Relaxed structures: Pnma SrHfO3(001) on Cmc21 Sr2Nb2O7(010)

1 cell of SrHfO3(001) on 2 of Sr2Nb2O7(010), with [100] along [001]; the film is strained by −1.1% and −2.8% in the plane and +1.4% along its normal. The learned potential PET-MAD placed the film on the substrate, for up to three pairs of terminations. DFT then relaxed up to 6 Å on each side of the interface, with the rest of the substrate held and the rest of the film rigid, and the same atoms of each slab alone.

The interface (14 Hf, 16 Nb, 98 O and 30 Sr atoms), relaxed in r2SCAN+rVV10:
158
Lattice="0 5.7132 0 -7.9218 0 0 0 0 60.48" pbc="T T F"
O -7.919 1.044 7.279
O -3.958 1.044 7.279
O -7.919 3.892 7.657
O -3.958 3.892 7.657
Sr -5.94 2.408 7.968
Sr -1.979 2.408 7.968
Nb -7.917 5.456 8.551
Nb -3.957 5.456 8.551
O -5.94 5.666 8.933
O -1.979 5.666 8.933
O -7.92 1.749 9.96
O -3.959 1.749 9.96
O -7.92 4.607 10.505
O -3.959 4.607 10.505
Nb -7.91 2.877 11.415
Nb -3.949 2.877 11.415
Sr -5.936 0.021 11.567
Sr -1.975 0.021 11.567
O -5.94 2.993 11.65
O -1.979 2.993 11.65
O -3.961 1.424 12.757
O 0 1.424 12.757
O -3.961 4.28 13.172
O 0 4.28 13.172
O -5.941 0.142 14.267
O -1.98 0.142 14.267
Sr -5.941 2.875 14.342
Sr -1.98 2.875 14.342
Nb -3.961 0.006 14.519
Nb 0 0.006 14.519
O -3.961 1.74 15.436
O 0 1.74 15.436
O -3.961 4.558 15.939
O 0 4.558 15.939
O -5.941 2.883 16.992
O -1.98 2.883 16.992
Nb -3.961 2.689 17.294
Nb 0 2.689 17.294
O -3.961 1.18 18.306
O 0 1.18 18.306
Sr -5.941 5.352 18.462
Sr -1.98 5.352 18.462
O -3.961 3.9 18.707
O 0 3.9 18.707
O -5.941 1.043 20.548
O -1.98 1.043 20.548
Sr -3.961 2.495 20.793
Sr 0 2.495 20.793
O -5.941 4.036 20.95
O -1.98 4.036 20.95
Nb -5.941 5.546 21.961
Nb -1.98 5.546 21.961
O -3.961 0.026 22.263
O 0 0.026 22.263
O -5.941 1.701 23.316
O -1.98 1.701 23.316
O -5.941 4.597 23.819
O -1.98 4.597 23.819
Nb -5.941 2.863 24.737
Nb -1.98 2.863 24.737
Sr -3.961 0.018 24.913
Sr 0 0.018 24.913
O -3.961 2.998 24.988
O 0 2.998 24.988
O -5.941 1.424 26.083
O -1.98 1.424 26.083
O -5.941 4.28 26.499
O -1.98 4.28 26.499
O -3.96 0.135 27.602
O -0.001 0.134 27.603
Sr -3.959 2.88 27.674
Sr -0.001 2.88 27.673
Nb -5.941 0.019 27.836
Nb -1.98 0.019 27.841
O -1.98 1.746 28.742
O -5.941 1.754 28.732
O -5.94 4.586 29.279
O -1.981 4.595 29.297
O -3.956 2.849 30.31
O -0.003 2.851 30.309
Nb -5.94 2.641 30.655
Nb -1.979 2.639 30.673
Sr -3.952 5.319 31.347
Sr -0.006 5.318 31.346
O -5.941 1.063 31.488
O -1.979 1.067 31.522
O -5.94 3.876 32.029
O -1.98 3.835 32.081
O -3.914 5.549 33.752
O -0.042 5.548 33.75
O -5.938 1.877 34.386
Sr -5.939 4.368 34.492
Sr -1.978 4.34 34.611
Hf -7.863 1.453 34.849
Hf -4.013 1.453 34.851
O -1.977 1.798 34.894
O -7.73 3.269 36.009
O -4.147 3.271 36.007
O -7.626 0.492 36.515
O -4.247 0.495 36.52
O -1.977 4.687 37.191
Sr -1.975 1.516 37.681
Sr -5.938 1.817 37.714
Hf -3.943 4.476 37.656
Hf -0.01 4.477 37.654
O -5.938 4.394 38.107
O -3.633 2.916 38.975
O -0.321 2.924 38.982
O -3.642 0.048 39.295
O -0.313 0.061 39.284
O -5.937 1.54 40.14
Hf -7.918 1.637 40.597
Hf -3.957 1.638 40.598
Sr -1.977 4.37 40.576
Sr -5.938 4.62 40.62
O -1.979 1.722 41.053
O -7.601 3.212 41.911
O -4.274 3.226 41.9
O -7.606 0.357 42.204
O -4.271 0.37 42.214
O -1.979 4.572 43.061
Sr -1.976 1.514 43.539
Sr -5.938 1.762 43.497
Hf -7.918 4.493 43.518
Hf -3.958 4.494 43.518
O -5.937 4.405 43.974
O -3.646 2.904 44.819
O -0.31 2.917 44.83
O -3.642 0.048 45.135
O -0.313 0.061 45.124
O -5.937 1.54 45.98
Hf -7.918 1.637 46.437
Hf -3.957 1.638 46.438
Sr -1.977 4.37 46.416
Sr -5.938 4.62 46.46
O -1.979 1.722 46.893
O -4.274 3.226 47.74
O -7.601 3.212 47.751
O -7.606 0.357 48.044
O -4.271 0.37 48.054
O -1.978 4.583 48.936
Sr -1.977 1.485 49.334
Sr -5.942 1.75 49.372
Hf -7.909 4.522 49.382
Hf -3.968 4.523 49.38
O -5.938 4.298 49.842
O -3.664 2.806 50.545
O -0.298 2.81 50.552
O -3.77 0.068 50.985
O -0.178 0.074 50.982
O -5.935 1.452 52.312
Hf -3.897 1.885 52.261
Hf -0.055 1.887 52.265
Sr -5.935 4.661 52.329
Sr -1.974 4.635 52.425
O -1.975 1.378 52.795
O -7.871 3.556 53.217
O -3.995 3.556 53.212

The strained slab of Pnma SrHfO3(001) alone (14 Hf, 42 O and 14 Sr atoms), relaxed in r2SCAN+rVV10:
70
Lattice="0 5.7132 0 -7.9218 0 0 0 0 33.6" pbc="T T F"
O -3.917 5.43 7.105
O -0.037 5.429 7.102
O -5.937 1.893 7.524
Sr -5.938 4.342 7.889
O -1.976 1.791 8.022
Sr -1.978 4.313 7.986
Hf -7.855 1.381 8.058
Hf -4.02 1.382 8.061
O -7.737 3.181 9.345
O -4.139 3.185 9.342
O -7.596 0.445 9.759
O -4.273 0.449 9.765
O -1.976 4.695 10.464
Sr -1.974 1.521 10.947
Hf -3.944 4.461 10.945
Hf -0.007 4.462 10.944
Sr -5.938 1.79 10.983
O -5.937 4.38 11.386
O -3.616 2.912 12.269
O -0.336 2.921 12.276
O -3.641 0.039 12.578
O -0.312 0.053 12.568
O -5.936 1.532 13.423
Hf -7.917 1.628 13.881
Hf -3.957 1.629 13.881
Sr -1.977 4.361 13.86
Sr -5.937 4.612 13.903
O -1.978 1.714 14.336
O -7.6 3.204 15.194
O -4.274 3.217 15.183
O -7.605 0.349 15.487
O -4.27 0.361 15.498
O -1.979 4.563 16.344
Sr -1.975 1.505 16.823
Sr -5.938 1.754 16.78
Hf -7.918 4.485 16.801
Hf -3.957 4.486 16.801
O -5.936 4.396 17.257
O -3.645 2.895 18.102
O -0.309 2.909 18.113
O -3.641 0.039 18.418
O -0.312 0.053 18.407
O -5.936 1.532 19.263
Hf -7.917 1.628 19.72
Hf -3.957 1.629 19.721
Sr -1.977 4.361 19.699
Sr -5.937 4.612 19.743
O -1.978 1.714 20.176
O -7.6 3.204 21.034
O -4.274 3.217 21.023
O -7.605 0.349 21.327
O -4.27 0.361 21.337
O -1.977 4.575 22.219
Sr -1.976 1.477 22.617
Sr -5.941 1.742 22.655
Hf -7.908 4.513 22.665
Hf -3.967 4.515 22.663
O -5.938 4.29 23.125
O -3.664 2.797 23.828
O -0.297 2.802 23.835
O -3.769 0.06 24.268
O -0.177 0.066 24.265
Hf -3.897 1.876 25.544
Hf -0.054 1.879 25.548
O -5.935 1.444 25.596
Sr -5.934 4.652 25.612
Sr -1.973 4.627 25.708
O -1.974 1.369 26.078
O -7.87 3.548 26.501
O -3.994 3.547 26.496

The interface (14 Hf, 16 Nb, 98 O and 30 Sr atoms), relaxed in r2SCAN+rVV10:
158
Lattice="0 5.7132 0 -7.9218 0 0 0 0 60.48" pbc="T T F"
O -7.919 1.044 7.396
O -3.958 1.044 7.396
O -7.919 3.892 7.773
O -3.958 3.892 7.773
Sr -5.94 2.408 8.085
Sr -1.979 2.408 8.085
Nb -7.917 5.456 8.667
Nb -3.957 5.456 8.667
O -5.94 5.666 9.049
O -1.979 5.666 9.049
O -7.92 1.749 10.076
O -3.959 1.749 10.076
O -7.92 4.607 10.621
O -3.959 4.607 10.621
Nb -7.91 2.877 11.532
Nb -3.949 2.877 11.532
Sr -5.936 0.021 11.683
Sr -1.975 0.021 11.683
O -5.94 2.993 11.766
O -1.979 2.993 11.766
O -3.961 1.424 12.873
O 0 1.424 12.873
O -3.961 4.28 13.289
O 0 4.28 13.289
O -5.941 0.142 14.384
O -1.98 0.142 14.384
Sr -5.941 2.875 14.458
Sr -1.98 2.875 14.458
Nb -3.961 0.006 14.635
Nb 0 0.006 14.635
O -3.961 1.74 15.553
O 0 1.74 15.553
O -3.961 4.558 16.055
O 0 4.558 16.055
O -5.941 2.883 17.108
O -1.98 2.883 17.108
Nb -3.961 2.689 17.41
Nb 0 2.689 17.41
O -3.961 1.18 18.422
O 0 1.18 18.422
Sr -5.941 5.352 18.578
Sr -1.98 5.352 18.578
O -3.961 3.9 18.823
O 0 3.9 18.823
O -5.941 1.043 20.664
O -1.98 1.043 20.664
Sr -3.961 2.495 20.909
Sr 0 2.495 20.909
O -5.941 4.036 21.066
O -1.98 4.036 21.066
Nb -5.941 5.546 22.077
Nb -1.98 5.546 22.077
O -3.961 0.026 22.38
O 0 0.026 22.38
O -5.941 1.701 23.432
O -1.98 1.701 23.432
O -5.941 4.597 23.935
O -1.98 4.597 23.935
Nb -5.941 2.863 24.853
Nb -1.98 2.863 24.853
Sr -3.961 0.018 25.029
Sr 0 0.018 25.029
O -3.961 2.998 25.104
O 0 2.998 25.104
O -5.941 1.424 26.199
O -1.98 1.424 26.199
O -5.941 4.28 26.615
O -1.98 4.28 26.615
O -3.961 0.225 27.679
O -7.921 0.062 27.756
Sr -7.916 2.92 27.798
Sr -3.96 2.898 27.834
Nb -5.928 0.047 27.938
Nb -1.988 0.05 27.936
O -6.009 1.723 28.907
O -1.913 1.741 28.878
O -5.79 4.585 29.366
O -2.133 4.591 29.367
O -3.959 2.509 30.401
O -7.915 3.077 30.428
Nb -5.918 2.752 30.823
Nb -1.98 2.752 30.804
Sr -3.944 5.711 31.247
Sr -7.888 5.364 31.329
O -1.743 1.219 31.72
O -6.187 1.283 31.843
O -5.603 4.063 32.036
O -2.295 4.037 32.057
O -3.939 0.863 33.498
O -7.831 4.567 33.579
O -1.798 2.477 34.385
Sr -5.831 5.548 34.531
Sr -1.88 5.611 34.462
Hf -3.788 2.514 34.558
Hf -7.81 2.913 34.667
O -5.782 2.846 34.8
O -7.84 1.061 35.782
O -3.494 4.239 35.886
O -3.702 1.452 36.196
O -0.13 3.869 36.337
O -5.779 5.36 37.045
Sr -1.886 2.636 37.475
Sr -5.774 2.787 37.454
Hf -7.742 5.592 37.483
Hf -3.824 5.552 37.48
O -1.822 5.662 37.875
O -7.437 1.433 38.773
O -4.149 1.37 38.867
O -7.441 4.288 39.095
O -4.112 4.275 39.085
O -1.813 2.796 39.941
Hf -7.756 2.698 40.398
Hf -3.795 2.699 40.398
Sr -1.815 5.429 40.42
Sr -5.776 5.679 40.377
O -5.777 2.613 40.853
O -3.478 1.123 41.712
O -0.151 1.11 41.7
O -3.482 3.979 42.004
O -0.147 3.966 42.015
O -5.778 5.478 42.861
Sr -1.815 2.574 43.297
Sr -5.774 2.822 43.34
Hf -7.756 5.555 43.318
Hf -3.795 5.556 43.318
O -1.814 5.644 43.774
O -7.444 1.432 44.619
O -4.109 1.418 44.63
O -7.441 4.288 44.935
O -4.112 4.275 44.925
O -1.813 2.796 45.78
Hf -7.756 2.698 46.238
Hf -3.795 2.699 46.237
Sr -5.776 5.679 46.216
Sr -1.815 5.429 46.26
O -5.777 2.613 46.693
O -0.151 1.11 47.54
O -3.478 1.123 47.551
O -3.482 3.979 47.844
O -0.147 3.966 47.855
O -5.78 5.561 48.699
Sr -5.743 2.748 49.139
Sr -1.825 2.606 49.19
Hf -7.754 5.507 49.177
Hf -3.799 5.582 49.167
O -1.815 5.602 49.605
O -7.529 1.538 50.323
O -4.16 4.058 50.505
O -4.022 1.269 50.681
O -7.481 4.317 50.854
Hf -7.7 2.471 52.04
O -1.812 2.763 51.964
Hf -3.85 3.003 52.105
Sr -1.798 5.546 52.091
Sr -5.744 5.624 52.233
O -5.76 2.632 52.585
O -7.836 0.823 53.053
O -3.727 4.638 53.143

The strained slab of Pnma SrHfO3(001) alone (14 Hf, 42 O and 14 Sr atoms), relaxed in r2SCAN+rVV10:
70
Lattice="0 5.7132 0 -7.9218 0 0 0 0 33.6" pbc="T T F"
O -3.853 0.78 6.994
O -7.657 4.567 7.045
O -1.819 2.769 7.53
Sr -1.828 5.492 7.881
Hf -3.729 2.414 8.019
Sr -5.782 5.565 8.03
Hf -7.797 2.929 8.06
O -5.763 2.663 8.163
O -0.092 1.087 9.252
O -3.547 4.157 9.417
O -3.446 1.378 9.639
O -0.06 3.877 9.763
O -5.764 5.507 10.508
Sr -5.746 2.794 10.922
Hf -7.745 5.602 10.936
Sr -1.812 2.66 10.972
Hf -3.781 5.54 10.953
O -1.799 5.555 11.4
O -7.449 1.45 12.226
O -4.121 1.386 12.318
O -7.428 4.29 12.566
O -4.099 4.277 12.555
O -1.8 2.797 13.411
Sr -5.763 5.681 13.847
Hf -7.743 2.7 13.869
Hf -3.782 2.701 13.868
Sr -1.802 5.431 13.89
O -5.764 2.615 14.324
O -3.465 1.125 15.182
O -0.138 1.112 15.17
O -3.469 3.981 15.474
O -0.135 3.968 15.485
O -5.765 5.479 16.331
Sr -1.802 2.575 16.767
Sr -5.761 2.824 16.81
Hf -7.743 5.556 16.788
Hf -3.782 5.557 16.789
O -1.801 5.646 17.245
O -7.431 1.434 18.089
O -4.096 1.42 18.101
O -7.428 4.29 18.405
O -4.099 4.277 18.395
O -1.8 2.797 19.251
Hf -7.743 2.7 19.709
Hf -3.782 2.701 19.708
Sr -1.802 5.431 19.73
Sr -5.763 5.681 19.687
O -5.764 2.615 20.163
O -3.465 1.125 21.022
O -0.138 1.112 21.01
O -3.469 3.981 21.314
O -0.135 3.968 21.325
O -5.767 5.563 22.169
Sr -5.73 2.75 22.61
Hf -7.741 5.509 22.647
Hf -3.786 5.584 22.637
Sr -1.812 2.607 22.661
O -1.802 5.604 23.075
O -7.516 1.54 23.794
O -4.147 4.059 23.975
O -4.009 1.271 24.151
O -7.468 4.319 24.324
O -1.799 2.764 25.434
Hf -7.687 2.473 25.51
Hf -3.837 3.005 25.575
Sr -1.785 5.548 25.562
Sr -5.731 5.626 25.703
O -5.747 2.634 26.056
O -7.823 0.824 26.523
O -3.714 4.64 26.614
